Relaxed structures from a DFT study of a regular O atom near the interface of amorphous Al2O3 on ZnO(11-20)

They can include metastable forms and reference structures, such as a clean host or a free molecule. Learned potentials proposed many of the starting structures, and made any amorphous part.

A reaction's end (Al50HO139Zn64, charge +1), relaxed in r2SCAN:
254
Lattice="11.2082 0 0 0 10.4233 0 0 0 24.4161" pbc="T T T"
Zn 7.555 2.716 0.264
O 3.951 7.183 0.523
O 9.661 1.755 0.593
Zn 3.835 5.183 0.639
O 7.574 10.074 0.617
Zn 9.561 10.222 0.606
O 7.562 4.622 0.717
Zn 1.871 2.639 0.8
O 1.876 4.645 0.786
Zn 2.008 7.938 0.808
Zn 7.641 7.958 0.847
O 2.006 9.837 0.809
Zn 3.751 0.094 0.947
O 3.788 2.099 0.852
Zn 9.313 5.273 0.946
O 9.475 7.303 0.853
O 6.716 2.094 2.19
Zn 6.727 0.143 2.318
Zn 10.337 2.537 2.256
O 4.728 4.661 2.308
Zn 6.637 5.212 2.262
Zn 4.825 7.815 2.271
O 4.878 9.803 2.346
O 1.027 1.976 2.38
Zn 4.881 2.696 2.405
O 10.405 4.532 2.381
O 1.123 7.188 2.445
O 6.677 7.208 2.364
Zn 10.48 7.826 2.448
O 10.386 9.78 2.353
Zn 1.032 10.414 2.354
Zn 1.03 5.237 2.495
O 3.891 1.963 3.94
O 9.452 1.958 3.913
Zn 7.599 2.625 3.852
O 7.572 4.595 3.932
O 3.9 7.204 3.914
O 7.605 9.784 3.906
Zn 2.019 2.571 3.96
O 2.016 4.55 4.027
Zn 3.863 5.229 3.97
Zn 9.444 5.166 4
O 9.474 7.144 4
Zn 2.038 7.835 4.042
Zn 7.611 7.801 3.977
O 2.022 9.801 3.984
Zn 3.893 10.403 3.956
Zn 9.468 10.407 3.961
O 6.683 1.943 5.493
Zn 10.404 2.55 5.52
Zn 6.691 10.388 5.536
O 1.06 1.926 5.551
Zn 4.824 2.574 5.556
O 10.409 4.526 5.598
O 4.797 4.553 5.577
Zn 1.06 5.163 5.633
Zn 6.668 5.179 5.554
O 1.077 7.139 5.627
O 6.68 7.154 5.597
Zn 4.821 7.783 5.557
Zn 10.414 7.764 5.601
O 10.41 9.741 5.574
O 4.825 9.756 5.561
Zn 1.065 10.376 5.589
O 9.475 1.893 7.137
Zn 7.618 2.53 7.112
Zn 2.01 2.556 7.131
O 7.622 9.721 7.148
O 3.872 1.919 7.16
O 2.001 4.526 7.249
O 7.611 4.507 7.158
Zn 3.867 5.147 7.199
Zn 9.482 5.116 7.226
O 3.885 7.122 7.179
O 9.483 7.095 7.212
Zn 2.015 7.729 7.238
Zn 7.624 7.749 7.206
O 2.014 9.703 7.191
Zn 9.486 10.342 7.203
Zn 3.869 10.362 7.154
O 1.06 1.858 8.709
O 6.672 1.878 8.729
Zn 4.833 2.545 8.745
Zn 10.407 2.488 8.747
O 4.799 4.519 8.836
Zn 6.673 5.127 8.752
O 6.689 7.1 8.846
Zn 4.829 7.731 8.781
Zn 10.438 7.692 8.8
O 4.821 9.701 8.752
O 10.42 9.665 8.822
Zn 1.061 10.311 8.79
Zn 6.693 10.323 8.765
O 10.419 4.463 8.851
Zn 1.081 5.074 8.905
O 1.102 7.065 8.894
O 9.395 1.766 10.289
Zn 2.099 2.385 10.252
Zn 7.579 2.51 10.325
O 7.619 4.484 10.343
O 7.639 9.633 10.343
Zn 3.884 10.336 10.334
O 3.973 1.892 10.394
O 9.522 7.04 10.42
O 3.909 7.09 10.429
Zn 7.644 7.671 10.446
Zn 2.081 7.758 10.41
O 2.011 9.704 10.412
O 2.031 4.399 10.497
Zn 9.516 5.044 10.5
Zn 3.856 5.105 10.458
Zn 9.512 10.209 10.477
O 1.046 1.863 11.83
Zn 10.354 2.232 11.872
O 4.92 9.721 11.895
O 6.712 1.843 12.038
Zn 6.744 5.077 12.005
Zn 4.853 7.728 12.03
Zn 6.814 10.233 12.034
Zn 4.778 2.54 12.079
O 10.46 4.251 12.098
O 4.829 4.542 12.143
Zn 10.303 7.717 12.069
Zn 1.164 10.358 12.125
Zn 1.194 3.946 12.248
O 6.688 7.062 12.24
O 10.482 9.657 12.18
O 1.173 7.312 12.36
H 0.998 6.388 12.641
O 7.945 4.151 13.166
O 9.178 6.526 13.181
O 8.057 9.261 13.174
O 2.644 9.521 13.233
O 3.7 1.616 13.424
O 9.241 1.554 13.423
Al 7.68 2.462 13.416
O 3.74 6.842 13.431
Al 4.2 10.345 13.446
O 2.506 4.129 13.633
Al 9.616 4.849 13.608
Al 7.802 7.567 13.581
Al 3.992 5.076 13.69
Al 2.354 7.886 13.696
Al 9.562 9.971 13.907
O 0.281 5.667 14.297
Al 2.36 2.201 14.436
O 0.683 2.833 14.4
O 5.53 9.999 14.464
O 11.087 0.308 14.572
O 6.768 2.022 14.842
Al 10.402 2.013 14.801
O 9.965 8.375 14.812
O 4.935 4.247 14.928
O 9.595 3.757 15.035
Al 1.347 4.469 15.241
Al 11.191 7.147 15.183
O 1.41 8.242 15.182
O 7.523 7.372 15.342
Al 6.776 0.293 15.406
O 8.545 10.401 15.525
O 2.343 0.701 15.649
O 2.829 5.65 15.726
Al 0.978 9.981 15.72
O 2.541 3.109 16.015
Al 6.194 3.264 15.983
O 6.9 4.905 16.282
Al 8.988 7.862 16.266
Al 3.842 4.256 16.374
O 5.004 7.768 16.376
Al 6.337 6.575 16.47
O 10.149 1.877 16.572
O 10.323 6.73 16.646
Al 10.03 3.644 16.755
O 0.39 4.481 16.802
Al 3.222 1.603 17.026
O 4.705 2.741 17.018
Al 3.479 6.821 17.036
O 6.318 0.136 17.095
Al 9.464 0.254 17.09
O 11.13 9.824 17.216
O 7.316 2.789 17.364
O 4.595 5.454 17.548
O 8.753 8.851 17.689
Al 5.052 9.168 17.662
O 3.862 0.053 17.8
O 1.761 6.858 17.753
Al 7.473 4.612 17.939
Al 0.204 5.955 17.981
O 7.25 6.637 18.023
O 9.241 4.47 18.134
Al 7.049 1.315 18.254
O 2.199 1.642 18.544
O 3.893 7.955 18.47
O 8.7 0.788 18.626
O 2.836 4.192 18.929
Al 7.633 8.143 18.892
Al 11.104 9.071 18.863
Al 4.56 4.545 19.104
O 10.71 7.343 19.134
Al 2.844 0.137 19.243
Al 1.356 3.109 19.181
Al 2.365 7.68 19.193
O 6.178 9.156 19.158
O 6.315 4.218 19.263
O 1.63 9.27 19.332
O 10.906 2.411 19.39
O 0.406 4.773 19.368
Al 9.999 3.982 19.741
O 6.31 1.519 19.941
Al 9.712 1.296 20.108
O 10.392 9.977 20.202
O 8.674 2.817 20.31
O 2.204 6.657 20.527
O 8.188 7.773 20.514
Al 5.77 10.295 20.48
Al 7.007 3.174 20.555
Al 9.83 6.995 20.661
O 3.959 10.323 20.662
Al 2.406 4.842 20.756
O 4.25 4.756 20.845
O 1.783 3.112 20.941
O 9.516 5.263 20.911
O 6.921 4.42 21.837
O 11.066 7.676 21.782
O 6.684 9.683 21.859
O 1.41 0.187 22.023
O 10.162 1.196 21.981
Al 10.9 9.945 21.967
Al 7.134 7.814 22.135
Al 1.669 1.989 22.237
Al 5.338 5.113 22.168
O 5.487 6.873 22.16
Al 1.629 7.135 22.182
O 1.892 5.319 22.434
Al 3.168 10.14 22.356
Al 8.694 4.968 22.517
O 2.961 8.307 22.545
O 3.332 1.6 22.724
O 8.513 6.818 22.79
O 8.816 3.325 23.114
Al 10.138 2.28 23.386
Al 4.602 7.948 23.425
O 0.693 2.759 23.531
O 4.662 4.191 23.543
O 10.178 9.251 23.454
O 6.152 1.596 23.635
O 10.328 5.348 23.61
Al 10.237 7.396 23.574
O 4.543 9.836 23.589
Al 6.387 10.187 23.628
Al 4.581 2.414 23.69
Al 0.868 5.138 23.816
O 6.415 8.271 23.824
O 0.885 7.033 23.942

A reaction's end (Al50HO139Zn64, charge +1), relaxed in HSE06:
254
Lattice="11.2082 0 0 0 10.4233 0 0 0 24.4161" pbc="T T T"
Zn 7.572 2.708 0.248
O 3.964 7.178 0.5
O 9.652 1.758 0.568
Zn 3.851 5.173 0.617
O 7.571 10.058 0.602
Zn 9.559 10.222 0.587
O 7.579 4.606 0.715
O 3.791 2.093 0.822
Zn 1.871 2.635 0.776
O 1.879 4.649 0.76
O 9.483 7.304 0.822
Zn 2.021 7.935 0.801
Zn 7.641 7.945 0.83
O 2.017 9.831 0.808
Zn 3.761 0.086 0.921
Zn 9.329 5.269 0.908
O 6.708 2.083 2.192
Zn 10.34 2.532 2.244
Zn 6.721 0.133 2.305
O 4.731 4.654 2.293
Zn 6.646 5.195 2.254
O 6.685 7.198 2.349
Zn 4.833 7.808 2.267
O 4.871 9.796 2.335
O 10.387 9.778 2.334
Zn 1.036 10.411 2.345
O 1.03 1.977 2.361
Zn 4.873 2.684 2.388
O 10.404 4.532 2.361
O 1.123 7.184 2.432
Zn 10.478 7.823 2.43
Zn 1.031 5.231 2.477
O 3.886 1.958 3.93
O 9.454 1.953 3.9
Zn 7.597 2.615 3.85
O 7.574 4.588 3.931
O 3.9 7.197 3.908
O 7.602 9.777 3.898
Zn 9.467 10.398 3.949
Zn 2.012 2.566 3.954
O 2.011 4.548 4.014
Zn 3.863 5.22 3.959
Zn 9.447 5.16 3.986
O 9.48 7.143 3.99
Zn 2.033 7.823 4.04
Zn 7.611 7.792 3.971
O 2.015 9.792 3.979
Zn 3.889 10.393 3.952
O 1.056 1.921 5.547
O 6.676 1.936 5.491
Zn 10.398 2.542 5.516
Zn 6.686 10.378 5.53
Zn 4.814 2.563 5.552
O 4.791 4.547 5.573
O 10.404 4.523 5.592
Zn 1.059 5.158 5.627
Zn 6.663 5.171 5.551
O 1.079 7.136 5.635
O 6.679 7.149 5.593
Zn 4.815 7.774 5.563
Zn 10.413 7.755 5.604
O 10.403 9.735 5.569
O 4.818 9.75 5.559
Zn 1.061 10.366 5.588
O 9.466 1.889 7.133
Zn 1.998 2.542 7.138
Zn 7.607 2.523 7.112
O 7.612 9.715 7.148
O 3.865 1.913 7.16
O 1.992 4.517 7.247
O 7.601 4.504 7.163
Zn 3.861 5.137 7.2
Zn 9.475 5.111 7.22
O 3.884 7.114 7.187
O 9.481 7.092 7.223
Zn 7.615 7.74 7.212
O 2.007 9.695 7.189
Zn 9.478 10.332 7.2
Zn 3.864 10.351 7.16
Zn 2.01 7.719 7.267
O 1.048 1.839 8.712
O 6.66 1.877 8.732
Zn 10.399 2.475 8.745
Zn 4.814 2.535 8.755
O 4.783 4.514 8.849
Zn 6.657 5.123 8.754
Zn 4.803 7.723 8.809
Zn 10.439 7.684 8.819
O 4.81 9.697 8.764
O 10.406 9.658 8.824
Zn 1.058 10.283 8.797
Zn 6.679 10.316 8.764
O 10.408 4.456 8.854
Zn 1.071 5.081 8.899
O 1.105 7.069 8.928
O 6.68 7.096 8.857
O 9.387 1.763 10.297
Zn 2.075 2.359 10.262
Zn 7.571 2.5 10.324
O 7.628 9.629 10.345
O 3.951 1.875 10.398
O 7.605 4.481 10.355
Zn 7.656 7.669 10.448
O 1.995 9.694 10.419
Zn 3.863 10.308 10.354
O 2.008 4.371 10.484
Zn 3.815 5.121 10.458
Zn 9.506 5.057 10.486
O 9.529 7.046 10.458
O 3.883 7.098 10.453
Zn 9.503 10.193 10.485
Zn 1.998 7.71 10.56
O 1.033 1.877 11.863
Zn 10.347 2.228 11.873
O 4.903 9.716 11.925
O 6.677 1.814 12.024
Zn 6.663 5.089 11.968
Zn 6.795 10.204 12.028
Zn 4.741 2.546 12.074
O 10.407 4.254 12.139
Zn 4.84 7.721 12.056
Zn 10.433 7.651 12.097
Zn 1.14 10.343 12.12
Zn 1.179 3.973 12.227
O 4.773 4.552 12.157
O 6.694 7.063 12.25
O 10.447 9.658 12.194
O 1.158 7.307 12.395
O 7.798 4.109 13.167
O 9.18 6.5 13.229
O 8.034 9.27 13.206
O 2.629 9.571 13.255
O 3.699 1.636 13.447
O 9.217 1.579 13.428
Al 7.619 2.408 13.403
Al 9.395 4.785 13.54
H 0.762 6.1 13.472
O 3.732 6.875 13.466
Al 4.189 10.359 13.469
Al 7.813 7.569 13.583
Al 2.309 7.915 13.624
O 2.473 4.164 13.65
Al 3.965 5.108 13.72
Al 9.558 9.976 13.897
Al 2.354 2.206 14.446
O 0.687 2.861 14.441
O 0.43 5.793 14.357
O 5.502 10.007 14.501
O 11.074 0.338 14.572
Al 10.394 2.038 14.784
O 9.966 8.397 14.824
O 6.751 2.003 14.854
O 4.936 4.248 14.927
O 9.594 3.813 15
O 1.44 8.31 15.191
Al 1.417 4.451 15.28
Al 0.022 7.267 15.274
O 7.526 7.374 15.345
Al 6.77 0.278 15.418
O 8.542 10.405 15.533
O 2.341 0.738 15.662
O 2.87 5.646 15.739
Al 0.985 10.029 15.71
O 2.562 3.124 16.03
Al 6.196 3.262 15.979
O 6.898 4.903 16.28
Al 8.975 7.88 16.267
Al 3.876 4.263 16.386
O 5.026 7.765 16.396
O 10.13 1.923 16.547
Al 6.35 6.575 16.477
Al 10.029 3.688 16.715
O 10.32 6.752 16.653
O 0.38 4.532 16.754
Al 3.236 1.615 17.037
O 4.716 2.75 17.031
Al 3.499 6.827 17.037
O 6.328 0.133 17.11
Al 9.475 0.288 17.07
O 11.127 9.852 17.201
O 7.318 2.79 17.356
O 4.61 5.461 17.565
O 1.759 6.862 17.723
O 8.767 8.85 17.701
Al 5.055 9.17 17.662
O 3.869 0.059 17.788
Al 7.475 4.605 17.933
Al 0.208 5.963 17.978
O 7.267 6.63 18.019
O 9.245 4.474 18.109
Al 7.065 1.317 18.25
O 3.873 7.97 18.458
O 8.719 0.798 18.61
O 2.219 1.647 18.554
Al 11.087 9.08 18.842
O 2.848 4.192 18.94
Al 7.638 8.137 18.886
Al 4.573 4.539 19.105
O 10.727 7.347 19.128
Al 2.85 0.126 19.227
Al 1.373 3.107 19.198
Al 2.343 7.682 19.17
O 6.178 9.14 19.152
O 6.324 4.208 19.258
O 0.409 4.76 19.326
O 1.62 9.275 19.303
O 10.925 2.409 19.39
Al 10.009 3.977 19.711
O 6.332 1.51 19.935
Al 9.728 1.298 20.098
O 10.392 9.978 20.189
O 8.689 2.818 20.286
Al 7.026 3.167 20.542
O 2.201 6.653 20.502
O 8.195 7.77 20.501
Al 5.779 10.288 20.466
O 3.97 10.317 20.64
Al 9.837 6.998 20.652
Al 2.436 4.846 20.758
O 4.27 4.758 20.84
O 9.534 5.262 20.879
O 1.792 3.127 20.95
O 6.942 4.409 21.821
O 11.076 7.681 21.763
O 6.689 9.673 21.841
Al 10.908 9.945 21.949
O 1.424 0.177 21.996
O 10.171 1.193 21.962
O 5.505 6.859 22.15
Al 7.143 7.806 22.117
Al 1.682 1.974 22.222
Al 5.363 5.101 22.16
Al 1.64 7.145 22.157
Al 3.183 10.133 22.33
O 1.916 5.339 22.425
Al 8.723 4.967 22.483
O 2.98 8.303 22.514
O 3.347 1.585 22.697
O 8.532 6.811 22.757
O 8.849 3.335 23.089
Al 10.153 2.275 23.367
Al 4.615 7.941 23.403
O 10.185 9.254 23.43
O 0.707 2.709 23.52
O 4.681 4.174 23.522
Al 10.247 7.404 23.55
O 6.162 1.583 23.62
O 10.354 5.358 23.583
O 4.554 9.825 23.567
Al 6.395 10.175 23.609
Al 4.592 2.397 23.669
Al 0.889 5.184 23.804
O 6.426 8.262 23.797
O 0.897 7.054 23.916

A reaction's end (Al50HO139Zn64, charge +1), relaxed in HSE06:
254
Lattice="11.2082 0 0 0 10.4233 0 0 0 24.4161" pbc="T T T"
Zn 7.564 2.709 0.25
O 3.96 7.177 0.503
O 9.653 1.756 0.572
Zn 3.846 5.172 0.619
O 7.567 10.056 0.603
Zn 9.556 10.22 0.587
O 7.575 4.605 0.721
O 3.788 2.093 0.827
Zn 1.868 2.634 0.778
O 1.875 4.647 0.762
O 9.48 7.302 0.824
Zn 2.017 7.935 0.794
Zn 7.638 7.941 0.827
O 2.015 9.831 0.812
Zn 3.759 0.086 0.922
Zn 9.325 5.267 0.912
O 6.708 2.083 2.198
Zn 10.339 2.532 2.246
Zn 6.721 0.133 2.305
O 4.729 4.654 2.296
Zn 6.643 5.197 2.259
Zn 4.831 7.809 2.264
O 4.87 9.798 2.338
O 10.385 9.779 2.336
Zn 1.034 10.412 2.346
O 1.03 1.978 2.366
Zn 4.873 2.685 2.389
O 10.403 4.532 2.364
O 1.121 7.185 2.429
O 6.682 7.2 2.35
Zn 10.477 7.824 2.426
Zn 1.03 5.232 2.477
O 3.888 1.962 3.936
O 9.455 1.956 3.905
Zn 7.598 2.617 3.854
O 7.573 4.59 3.936
O 3.901 7.2 3.908
O 7.602 9.781 3.902
Zn 9.467 10.401 3.949
Zn 2.013 2.569 3.955
O 2.011 4.551 4.016
Zn 3.863 5.222 3.961
Zn 9.447 5.162 3.988
O 9.478 7.145 3.987
Zn 2.035 7.828 4.028
Zn 7.61 7.795 3.969
O 2.017 9.797 3.982
Zn 3.891 10.398 3.953
O 6.681 1.942 5.501
Zn 10.401 2.548 5.519
Zn 6.689 10.384 5.534
O 1.06 1.928 5.551
Zn 4.819 2.57 5.555
O 10.406 4.528 5.594
O 4.793 4.553 5.576
Zn 1.061 5.16 5.627
Zn 6.667 5.175 5.556
O 1.078 7.139 5.622
O 6.681 7.154 5.593
Zn 4.818 7.78 5.557
Zn 10.413 7.762 5.595
O 10.406 9.742 5.57
O 4.82 9.756 5.563
Zn 1.063 10.373 5.588
O 9.473 1.897 7.141
Zn 7.613 2.53 7.121
Zn 2.007 2.552 7.137
O 3.872 1.922 7.167
O 1.997 4.527 7.249
O 7.606 4.512 7.168
Zn 3.866 5.145 7.203
Zn 9.48 5.118 7.223
O 3.886 7.124 7.186
O 9.485 7.099 7.214
Zn 2.013 7.729 7.236
Zn 7.621 7.749 7.206
O 2.01 9.705 7.196
O 7.617 9.723 7.155
Zn 9.482 10.342 7.2
Zn 3.869 10.361 7.161
O 1.061 1.86 8.719
O 6.67 1.886 8.745
Zn 4.827 2.546 8.759
Zn 10.406 2.491 8.752
O 4.793 4.524 8.848
Zn 6.669 5.129 8.765
Zn 4.825 7.732 8.792
Zn 10.435 7.695 8.807
O 4.814 9.706 8.767
O 10.416 9.67 8.826
Zn 1.061 10.31 8.798
Zn 6.687 10.327 8.772
O 10.414 4.47 8.857
Zn 1.079 5.077 8.907
O 1.102 7.071 8.9
O 6.689 7.105 8.852
O 9.395 1.778 10.302
Zn 2.091 2.388 10.267
Zn 7.577 2.515 10.342
O 3.967 1.897 10.411
O 7.609 4.493 10.363
O 3.909 7.097 10.447
O 9.521 7.053 10.434
Zn 2.078 7.757 10.422
O 7.63 9.643 10.359
O 2.008 9.704 10.425
Zn 3.884 10.338 10.357
O 2.026 4.402 10.503
Zn 3.852 5.109 10.477
Zn 9.508 5.055 10.502
Zn 7.641 7.68 10.454
Zn 9.502 10.22 10.476
O 1.038 1.871 11.844
Zn 10.349 2.242 11.887
O 4.912 9.724 11.924
Zn 6.729 5.083 12.026
O 6.708 1.851 12.059
Zn 4.767 2.548 12.102
O 10.449 4.259 12.108
Zn 4.85 7.727 12.056
Zn 10.303 7.727 12.085
Zn 6.806 10.239 12.051
Zn 1.157 10.364 12.134
O 4.813 4.554 12.173
O 10.468 9.67 12.188
Zn 1.19 3.958 12.255
O 6.693 7.07 12.258
O 1.159 7.314 12.396
H 0.951 6.422 12.754
O 7.933 4.151 13.18
O 9.18 6.528 13.2
O 8.051 9.267 13.194
O 2.638 9.53 13.254
O 3.69 1.619 13.444
O 9.236 1.562 13.437
Al 7.675 2.465 13.435
O 3.73 6.852 13.45
Al 4.192 10.352 13.469
O 2.499 4.127 13.648
Al 9.593 4.846 13.603
Al 7.808 7.573 13.595
Al 3.973 5.088 13.727
Al 2.347 7.897 13.71
Al 9.558 9.979 13.913
O 0.311 5.691 14.293
O 0.682 2.839 14.413
Al 2.355 2.209 14.452
O 5.519 10.012 14.488
O 11.081 0.317 14.579
Al 10.4 2.021 14.805
O 9.97 8.383 14.814
O 6.766 2.025 14.859
O 4.931 4.239 14.94
O 9.6 3.768 15.031
Al 1.351 4.475 15.236
Al 11.195 7.156 15.19
O 1.408 8.256 15.195
Al 6.775 0.297 15.418
O 7.534 7.373 15.353
O 8.543 10.401 15.536
O 2.331 0.712 15.662
O 2.85 5.652 15.716
Al 0.971 9.991 15.723
O 2.537 3.115 16.029
Al 6.182 3.264 15.996
O 6.89 4.904 16.29
Al 8.997 7.878 16.267
Al 3.841 4.256 16.383
O 5.018 7.761 16.388
Al 6.352 6.577 16.48
O 10.143 1.891 16.57
O 10.324 6.739 16.645
Al 10.036 3.657 16.745
O 0.388 4.498 16.786
Al 3.216 1.608 17.036
O 4.697 2.747 17.036
Al 3.49 6.818 17.038
O 6.321 0.136 17.105
Al 9.468 0.267 17.087
O 11.123 9.834 17.214
O 7.307 2.788 17.369
O 4.586 5.45 17.56
O 1.767 6.848 17.739
O 8.758 8.847 17.698
Al 5.051 9.169 17.661
O 3.864 0.057 17.792
Al 7.469 4.606 17.94
Al 0.208 5.954 17.973
O 7.254 6.629 18.03
O 9.238 4.466 18.121
Al 7.054 1.313 18.257
O 3.878 7.966 18.457
O 8.706 0.789 18.622
O 2.204 1.637 18.555
O 2.835 4.183 18.939
Al 7.633 8.136 18.889
Al 11.094 9.071 18.854
Al 4.559 4.527 19.1
O 10.72 7.342 19.127
Al 2.846 0.123 19.232
Al 1.359 3.104 19.192
Al 2.353 7.675 19.177
O 6.177 9.146 19.151
O 6.313 4.208 19.261
O 0.403 4.765 19.348
O 1.624 9.265 19.313
O 10.911 2.41 19.387
Al 10.001 3.978 19.722
O 6.32 1.51 19.94
Al 9.719 1.296 20.101
O 10.393 9.977 20.193
O 8.68 2.815 20.296
Al 7.016 3.167 20.544
O 2.205 6.652 20.51
O 8.191 7.77 20.505
Al 5.773 10.287 20.47
O 3.964 10.315 20.646
Al 9.832 6.993 20.65
O 4.256 4.749 20.838
Al 2.418 4.839 20.753
O 1.78 3.116 20.947
O 9.519 5.261 20.887
O 6.93 4.405 21.825
O 11.069 7.671 21.766
O 6.682 9.671 21.844
O 1.418 0.175 22.005
O 10.167 1.193 21.966
Al 10.903 9.946 21.953
Al 7.136 7.803 22.119
Al 1.675 1.973 22.224
Al 5.349 5.098 22.155
O 5.496 6.857 22.15
Al 1.634 7.138 22.16
Al 3.176 10.131 22.335
O 1.903 5.33 22.423
Al 8.709 4.965 22.489
O 2.971 8.301 22.522
O 3.339 1.583 22.703
O 8.52 6.808 22.766
O 8.839 3.332 23.097
Al 10.147 2.276 23.371
Al 4.608 7.939 23.405
O 10.181 9.25 23.432
O 0.701 2.715 23.522
O 4.672 4.173 23.523
Al 10.241 7.398 23.549
O 6.155 1.581 23.626
O 10.345 5.354 23.586
O 4.548 9.824 23.57
Al 6.389 10.173 23.611
Al 4.585 2.397 23.671
Al 0.881 5.174 23.804
O 6.418 8.261 23.799
O 0.892 7.046 23.918
